Relaxed structures from a DFT study of EtOH adsorbed on amorphous Si2N2O with 1.7 NH2, 3.4 OH and 3.4 NH per nm²

They can include metastable forms and reference structures, such as a clean host or a free molecule. Learned potentials proposed many of the starting structures, and made any amorphous part.

A slab (C2H30N38O19Si35), relaxed in r2SCAN+rVV10 with the first 43 atoms held:
124
Lattice="10.922 0 0 0.0679 10.7905 0 0 0 33" pbc="T T F"
H 0.708 9.594 5
H 10.115 7.177 5.79
N 0.896 10.101 5.853
H 7.609 5.787 5.981
H 4.85 7.588 6.139
H 3.106 3.447 6.18
H 0.412 4.178 6.151
H 6.426 8.573 6.28
H 3.903 5.499 6.486
H 7.761 3.693 6.649
O 9.733 1.228 6.785
H 4.053 0.94 6.923
N 7.094 8.241 6.956
Si 10.594 10.637 6.956
N 2.712 3.195 7.079
Si 4.576 6.609 7.206
Si 7.427 6.565 7.23
Si 10.137 7.73 7.165
N 9.49 9.339 7.226
N 7.232 0.273 7.261
Si 1.631 9.395 7.302
H 3.095 9.39 7.338
N 7.762 3.068 7.436
Si 1.142 3.917 7.402
H 6.286 0.528 7.525
Si 8.35 1.5 7.583
N 0.922 7.84 7.628
Si 3.59 1.934 7.909
Si 7.85 9.495 7.861
N 6.018 6.035 8.082
N 8.939 6.819 8.06
N 0.775 10.541 8.269
N 3.588 7.161 8.469
O 0.424 2.97 8.571
N 1.164 5.246 8.554
Si 1.85 6.815 8.665
O 4.874 2.335 8.835
O 2.588 1.441 9.069
Si 8.107 3.356 9.133
N 8.503 1.684 9.304
N 9.365 4.446 9.44
Si 9.002 6.091 9.548
Si 0.161 4.258 9.594
Si 1.456 0.442 9.609
N 7.652 9.657 9.614
Si 6.16 5.466 9.727
N 6.686 3.829 9.954
Si 3.833 7.18 10.189
Si 7.765 0.537 10.256
Si 5.566 2.566 10.291
O 10.334 6.61 10.292
N 2.102 7.259 10.347
O 2.446 10.036 10.273
N 7.522 6.311 10.381
O 4.796 5.894 10.498
N 0.428 1.041 10.887
N 6.264 1.106 10.966
O 4.387 8.377 11.146
Si 1.801 8.782 11.069
N 0.13 9.11 11.08
O 4.599 3.364 11.302
N 0.42 4.018 11.322
Si 7.959 9.213 11.326
N 8.796 10.73 11.538
Si 10.421 7.64 11.555
Si 10.464 10.617 11.689
Si 0.831 2.415 11.87
Si 7.998 6.413 12.02
N 8.82 7.914 11.978
N 2.452 2.231 12.321
N 6.637 9.339 12.435
Si 5.926 0.191 12.46
Si 3.676 3.378 12.601
Si 10.744 5.07 12.706
N 8.98 5.157 12.749
N 0.362 6.739 12.701
N 2.303 8.682 12.721
Si 3.977 8.988 12.66
N 4.312 10.693 12.759
O 3.165 4.824 13.102
O 10.903 2.151 13.265
N 6.847 6.436 13.259
O 10.718 10.477 13.317
Si 3.24 1.135 13.419
O 6.613 1.032 13.69
Si 6.426 8.076 13.682
O 6.734 3.731 13.845
Si 1.368 7.673 13.777
N 4.352 2.435 13.894
Si 7.692 5.036 13.953
N 4.765 8.212 13.95
N 0.594 4.575 14.159
Si 0.319 0.887 14.252
Si 5.997 2.37 14.396
H 4.231 7.469 14.397
N 2.012 0.687 14.515
H 0.324 3.68 14.536
Si 2.236 5.012 14.465
H 10.818 9.136 14.475
N 2.34 6.679 14.787
O 0.477 8.479 14.888
O 7.345 8.444 15.007
H 2.219 0.003 15.234
H 3.321 3.366 15.415
H 7.753 7.664 15.412
N 8.244 5.279 15.548
O 10.517 0.978 15.676
O 2.814 4.142 15.709
H 9.237 5.445 15.656
H 7.9 10.035 15.668
H 9.591 0.647 15.792
H 2.2 6.918 15.762
N 6.23 2.222 16.067
H 7.921 4.625 16.248
O 8.251 10.686 16.309
H 6.77 1.438 16.414
H 5.596 2.604 16.747
H 9.555 9.341 17.205
C 8.672 9.938 17.463
H 7.868 9.256 17.756
H 9.714 0.804 18.265
C 8.922 0.12 18.572
H 8.039 0.703 18.838
H 9.325 10.372 19.46

A slab (C2H30N38O19Si35), relaxed in r2SCAN+rVV10 with the first 43 atoms held:
124
Lattice="10.922 0 0 0.0679 10.7905 0 0 0 33" pbc="T T F"
H 0.708 9.594 5
H 10.115 7.177 5.79
N 0.896 10.101 5.853
H 7.609 5.787 5.981
H 4.85 7.588 6.139
H 3.106 3.447 6.18
H 0.412 4.178 6.151
H 6.426 8.573 6.28
H 3.903 5.499 6.486
H 7.761 3.693 6.649
O 9.733 1.228 6.785
H 4.053 0.94 6.923
N 7.094 8.241 6.956
Si 10.594 10.637 6.956
N 2.712 3.195 7.079
Si 4.576 6.609 7.206
Si 7.427 6.565 7.23
Si 10.137 7.73 7.165
N 9.49 9.339 7.226
N 7.232 0.273 7.261
Si 1.631 9.395 7.302
H 3.095 9.39 7.338
N 7.762 3.068 7.436
Si 1.142 3.917 7.402
H 6.286 0.528 7.525
Si 8.35 1.5 7.583
N 0.922 7.84 7.628
Si 3.59 1.934 7.909
Si 7.85 9.495 7.861
N 6.018 6.035 8.082
N 8.939 6.819 8.06
N 0.775 10.541 8.269
N 3.588 7.161 8.469
O 0.424 2.97 8.571
N 1.164 5.246 8.554
Si 1.85 6.815 8.665
O 4.874 2.335 8.835
O 2.588 1.441 9.069
Si 8.107 3.356 9.133
N 8.503 1.684 9.304
N 9.365 4.446 9.44
Si 9.002 6.091 9.548
Si 0.161 4.258 9.594
Si 1.456 0.442 9.609
N 7.652 9.657 9.614
Si 6.16 5.466 9.727
N 6.686 3.829 9.954
Si 3.833 7.18 10.189
Si 7.765 0.538 10.256
Si 5.566 2.566 10.291
O 10.334 6.61 10.292
N 2.101 7.259 10.347
O 2.446 10.036 10.273
N 7.522 6.312 10.38
O 4.796 5.894 10.498
N 0.428 1.04 10.887
N 6.264 1.107 10.966
O 4.387 8.376 11.147
Si 1.801 8.782 11.069
N 0.13 9.11 11.081
O 4.599 3.364 11.301
N 0.419 4.018 11.323
Si 7.959 9.214 11.327
N 8.795 10.73 11.539
Si 10.42 7.641 11.555
Si 10.464 10.617 11.691
Si 0.83 2.415 11.872
Si 7.998 6.413 12.019
N 8.82 7.914 11.978
N 2.451 2.231 12.32
N 6.636 9.339 12.435
Si 5.926 0.192 12.46
Si 3.674 3.379 12.6
Si 10.743 5.071 12.705
N 8.979 5.157 12.749
N 0.362 6.739 12.701
N 2.303 8.682 12.721
Si 3.976 8.988 12.661
N 4.311 10.693 12.759
O 3.163 4.825 13.101
O 10.903 2.15 13.267
N 6.844 6.435 13.255
O 10.718 10.476 13.318
Si 3.24 1.135 13.419
O 6.611 1.033 13.69
Si 6.425 8.076 13.68
O 6.736 3.731 13.844
Si 1.367 7.673 13.777
N 4.35 2.437 13.893
Si 7.691 5.037 13.951
N 4.765 8.214 13.952
N 0.593 4.576 14.159
Si 0.318 0.886 14.255
Si 5.994 2.372 14.396
H 4.231 7.47 14.397
N 2.013 0.688 14.515
H 0.324 3.679 14.535
Si 2.235 5.012 14.464
H 10.816 9.134 14.48
N 2.34 6.68 14.786
O 0.476 8.476 14.889
O 7.346 8.438 15.006
H 2.22 0.006 15.237
H 3.32 3.365 15.412
H 7.762 7.655 15.397
N 8.243 5.29 15.545
O 10.52 0.974 15.679
O 2.815 4.142 15.708
H 9.239 5.439 15.652
H 7.869 10.051 15.671
H 9.6 0.628 15.8
H 2.198 6.918 15.761
N 6.223 2.228 16.067
H 7.91 4.647 16.252
O 8.247 10.7 16.298
H 6.775 1.452 16.412
H 5.573 2.591 16.744
H 9.148 9.084 17.237
C 8.561 9.973 17.496
H 6.661 8.97 17.653
H 9.205 10.631 18.083
C 7.31 9.601 18.261
H 6.752 10.496 18.544
H 7.567 9.056 19.172
